Relaxed structures from a DFT study of the gas-phase reaction Si(CH3)3(NHSi(CH3)3) + Si(OH)(CH3)(OSiH3)2 → Si(CH3)(OSiH3)2(OSi(CH3)3) + Si(CH3)3(NH2); second reactant: a molecular model of a silanol beside a methyl, surface modeled: a low-k organosilicate

They can include metastable forms and fragments. Learned potentials proposed many of the starting structures.

A free molecule (4 C, 18 H, 3 O and 4 Si atoms, singlet), relaxed in ωB97X-D3(BJ):
29
pbc="F F F"
C 3.027 0.934 0.193
H 3.903 0.719 -0.439
H 3.05 2.004 0.453
H 3.131 0.355 1.125
Si 1.444 0.496 -0.687
C 1.404 -1.327 -1.086
H 0.439 -1.619 -1.527
H 2.194 -1.576 -1.813
H 1.571 -1.936 -0.184
C 1.246 1.51 -2.237
H 0.31 1.258 -2.759
H 2.082 1.33 -2.933
H 1.225 2.586 -2.002
O 0.182 0.879 0.315
Si -0.972 0.242 1.257
C -1.16 1.211 2.812
H -0.233 1.175 3.404
H -1.385 2.264 2.586
H -1.978 0.806 3.427
O -2.381 0.24 0.415
Si -2.715 0.502 -1.17
H -4.124 0.111 -1.414
H -2.528 1.934 -1.516
H -1.823 -0.316 -2.035
O -0.608 -1.315 1.607
Si -1.196 -2.777 1.153
H -1.688 -2.74 -0.249
H -2.315 -3.178 2.045
H -0.102 -3.773 1.261

The reactants' complex (7 C, 29 H, 1 N, 3 O and 5 Si atoms, singlet), relaxed in ωB97X-D3(BJ):
45
pbc="F F F"
C -2.687 0.787 0.954
H -2.12 1.71 0.756
H -3.33 0.961 1.833
H -3.343 0.6 0.091
Si -1.532 -0.646 1.27
C -2.54 -2.187 1.609
H -1.888 -3.051 1.812
H -3.19 -2.037 2.486
H -3.189 -2.444 0.757
C -0.432 -0.266 2.732
H -1.03 -0.126 3.647
H 0.285 -1.081 2.921
H 0.136 0.661 2.562
N -0.469 -0.867 -0.101
H 0.503 -0.957 0.179
Si -0.807 -1.658 -1.62
C -0.795 -3.522 -1.448
H -1.571 -3.866 -0.747
H 0.179 -3.876 -1.072
H -0.976 -4.007 -2.421
C 0.527 -1.145 -2.825
H 1.527 -1.368 -2.418
H 0.476 -0.064 -3.028
H 0.427 -1.681 -3.782
C -2.485 -1.09 -2.211
H -2.713 -1.54 -3.19
H -2.514 0.005 -2.325
H -3.288 -1.384 -1.517
C 2.952 1.995 -1.993
H 2.647 2.869 -2.589
H 4.014 2.112 -1.729
H 2.845 1.097 -2.62
Si 1.914 1.858 -0.475
O 0.319 1.766 -0.792
H -0.096 0.893 -0.603
O 2.352 0.52 0.386
Si 3.249 0.308 1.744
H 3.097 -1.107 2.164
H 4.681 0.59 1.468
H 2.782 1.199 2.837
O 2.182 3.17 0.471
Si 1.192 4.019 1.471
H 0.323 4.936 0.692
H 2.047 4.809 2.391
H 0.337 3.102 2.27
